Relaxed point defects in NdCuSi (P63/mmc)

Each is one defect in a periodic cell, named by the atoms that it adds and removes. Nearby atoms may have rearranged, and its site needn't be the most stable one. Unless it was free, the lattice is the bulk crystal's, which may come from another functional.

One Nd vacancy (Cu16Nd15Si16), relaxed in r2SCAN:
47
Lattice="-6.2412 -3.6034 -8.1206 2.0804 10.8102 0 4.1608 21.6203 -16.2411" pbc="T T T"
Cu -0.002 24.016 -22.336
Si 0.002 26.409 -22.242
Nd -0.009 21.637 -20.301
Si 2.071 20.414 -18.354
Cu -2.08 15.611 -18.25
Cu -0.007 19.214 -18.293
Cu 2.107 22.809 -18.263
Si -2.084 13.209 -18.232
Si 0.005 16.812 -18.241
Nd 2.108 18.069 -16.246
Nd 0.058 21.618 -16.246
Nd 2.102 25.185 -16.241
Si 4.165 26.426 -14.251
Cu -2.087 13.214 -14.215
Si -2.079 15.608 -14.241
Cu 0.003 16.814 -14.232
Si 0.002 19.219 -14.245
Cu 2.106 20.434 -14.224
Cu 4.158 23.993 -14.219
Si 2.068 22.832 -14.122
Nd -2.076 10.803 -12.181
Nd 0 14.414 -12.181
Nd 2.076 18.024 -12.181
Nd 4.155 21.617 -12.214
Nd -4.155 7.21 -12.147
Si -2.068 5.995 -10.24
Si -4.165 2.401 -10.111
Cu -4.158 4.834 -10.143
Cu -2.106 8.393 -10.138
Si -0.002 9.608 -10.117
Cu -0.003 12.013 -10.13
Si 2.079 13.219 -10.12
Cu 2.087 15.613 -10.146
Nd -4.188 -0.052 -8.116
Nd -2.102 3.642 -8.121
Nd -0.058 7.209 -8.116
Nd 2.08 10.81 -8.121
Cu -2.107 6.018 -6.098
Cu 0.007 9.613 -6.069
Si -0.005 12.015 -6.121
Cu 2.08 13.216 -6.111
Si 2.084 15.618 -6.13
Si -2.071 8.413 -6.008
Nd -2.08 3.603 -4.06
Nd 0.009 7.19 -4.06
Si -0.002 2.418 -2.119
Cu 0.002 4.811 -2.026

One Cu vacancy (Cu15Nd16Si16), relaxed in r2SCAN:
47
Lattice="-6.2412 -3.6034 -8.1206 2.0804 10.8102 0 4.1608 21.6203 -16.2411" pbc="T T T"
Cu 0.016 24.041 -22.332
Si 0.001 26.434 -22.332
Nd -0.027 21.605 -20.345
Nd 2.076 25.224 -20.292
Si -2.071 13.212 -18.274
Cu -2.073 15.619 -18.271
Si -0.006 16.812 -18.271
Cu -0.002 19.217 -18.3
Si 2.085 20.428 -18.274
Cu 2.078 22.82 -18.263
Nd 2.078 18.038 -16.255
Nd -0.011 21.614 -16.262
Nd 4.161 21.665 -16.195
Nd 2.119 25.201 -16.195
Cu -2.102 13.211 -14.211
Si -2.072 15.611 -14.211
Cu -0.007 16.826 -14.211
Si -0.014 19.219 -14.211
Cu 2.069 20.401 -14.211
Si 1.989 22.769 -14.211
Si 4.165 26.526 -14.211
Nd -2.091 10.804 -12.16
Nd 0.039 14.391 -12.227
Nd 2.078 18.038 -12.167
Nd 4.161 21.665 -12.227
Cu -4.153 4.809 -10.151
Si -2.086 6.002 -10.151
Cu -0.002 12.01 -10.159
Si 2.08 13.212 -10.183
Cu 2.078 15.613 -10.179
Si -4.151 2.402 -10.148
Cu -2.083 8.407 -10.122
Si 0.005 9.617 -10.148
Nd -4.188 -0.015 -8.077
Nd -0.005 14.413 -8.13
Nd 2.097 18.005 -8.134
Nd 4.158 21.616 -8.13
Cu -2.075 5.995 -6.09
Si -1.991 8.361 -6.09
Cu 0.024 9.613 -6.09
Si 0.008 12.016 -6.09
Cu 2.081 13.213 -6.09
Si 2.074 15.602 -6.09
Nd 2.078 10.806 -4.051
Nd 0.017 7.195 -4.047
Si -0.001 2.402 -1.997
Cu -0.002 4.803 -2.002

One Si vacancy (Cu16Nd16Si15), relaxed in r2SCAN:
47
Lattice="-6.2412 -3.6034 -8.1206 2.0804 10.8102 0 4.1608 21.6203 -16.2411" pbc="T T T"
Cu 0 24.022 -22.331
Si 0.003 26.427 -22.332
Nd -2.082 17.993 -20.288
Nd 0.023 21.634 -20.295
Si -2.055 13.201 -18.271
Cu -2.085 15.59 -18.271
Si -0.015 16.784 -18.271
Cu 0.097 19.153 -18.271
Si 2.083 20.447 -18.271
Cu 2.092 22.828 -18.271
Nd -2.082 17.993 -16.255
Nd 2.087 18.011 -16.22
Nd 0.023 21.634 -16.248
Nd 4.155 21.628 -16.23
Nd 2.085 25.215 -16.23
Si -0.013 19.222 -14.257
Cu -2.08 13.212 -14.212
Si -2.077 15.617 -14.211
Cu 0.001 16.816 -14.211
Cu 2.08 20.42 -14.212
Si 2.08 22.821 -14.179
Si 4.158 26.412 -14.165
Cu 4.157 24.02 -14.147
Nd -2.1 10.799 -12.197
Nd -0.022 14.424 -12.167
Nd 2.079 18.025 -12.202
Si -4.174 2.425 -10.151
Cu -4.185 4.813 -10.151
Si -2.116 6.008 -10.151
Cu -2.078 8.41 -10.151
Si 0.013 9.587 -10.151
Cu -0.108 11.949 -10.151
Cu 2.073 15.732 -10.151
Nd -4.181 -0.011 -8.104
Nd -2.102 3.614 -8.134
Nd -0.002 7.215 -8.1
Cu 2.077 13.21 -6.155
Cu -2.08 6.006 -6.09
Cu -0.001 9.61 -6.09
Si 0 12.011 -6.123
Si 2.078 15.602 -6.137
Si -2.093 8.412 -6.044
Nd -2.076 3.595 -4.072
Nd 0.007 7.201 -4.081
Nd 2.075 10.818 -4.072
Si 0.001 2.403 -2.03
Cu 0.003 4.805 -2.03
